Computed properties of Zr4CSb4 (I4/mmm)

Zr4CSb4 was built from Zr4CAs4 (I4/mmm; itself a randomly generated crystal) by replacing As by Sb.

Method
We optimised the atoms and lattice with plane-wave PBEsol, keeping the symmetry. For comparison we relaxed it with the machine-learned potential PET-OMAD-S.

Computing times, on virtual CPUs of a shared Intel Xeon (Granite Rapids) server
Method | k-points | One run
PBEsol | 6×6×6 | 86 s on 1 CPU
HSEsol | 4×4×4 | 5 min on 2 CPUs
PET-OMAD-S | n/a | under 1 s on 1 CPU
One run is the wall time to compute the 9-atom cell from scratch, at fixed geometry with those k-points, plus any analysis of its bands, orbitals and charges, which differs between methods.

The cell's proportions changed by 23% as it relaxed. A machine-learned potential finds that this structure, once disturbed, distorts and gains at least 418 meV per atom. The density of states is a broadened average over interpolated bands, and can be 20% or more from the value at the Fermi level itself. PBEsol: This metal's phonons change too much with the k-mesh or smearing to give. The formation energy's elemental references include diamond-cubic C.

Structure
The crystal is tetragonal (I4/mmm). Its primitive cell in fractional coordinates:
a, b, c = 4.555, 4.555, 13.355 Å; α, β, γ = 99.82°, 80.18°, 90°
C 0.5 0.5 0
Sb 0.75 0.75 0.5
Sb 0.0745 0.9255 0.8511
Sb 0.25 0.25 0.5
Sb 0.9255 0.0745 0.1489
Zr 0 0.5 0
Zr 0.1817 0.8183 0.6367
Zr 0.5 0 0
Zr 0.8183 0.1817 0.3633

Properties
Property | Method and value
Formation energy (eV/atom) | PBEsol gives 0.032, PET-OMAD-S gives −0.012
Volume per atom (Å³) | PBEsol gives 29.88, PET-OMAD-S gives 29.87
Density of states at E_F (states/eV per atom) | PBEsol gives 0.81

It has no band gap in PBEsol, and the states at the Fermi level are mainly Zr d.

Stability
At 0 K, PBEsol finds a vibration that is very soft or unstable. In PBEsol it is unstable against its elements.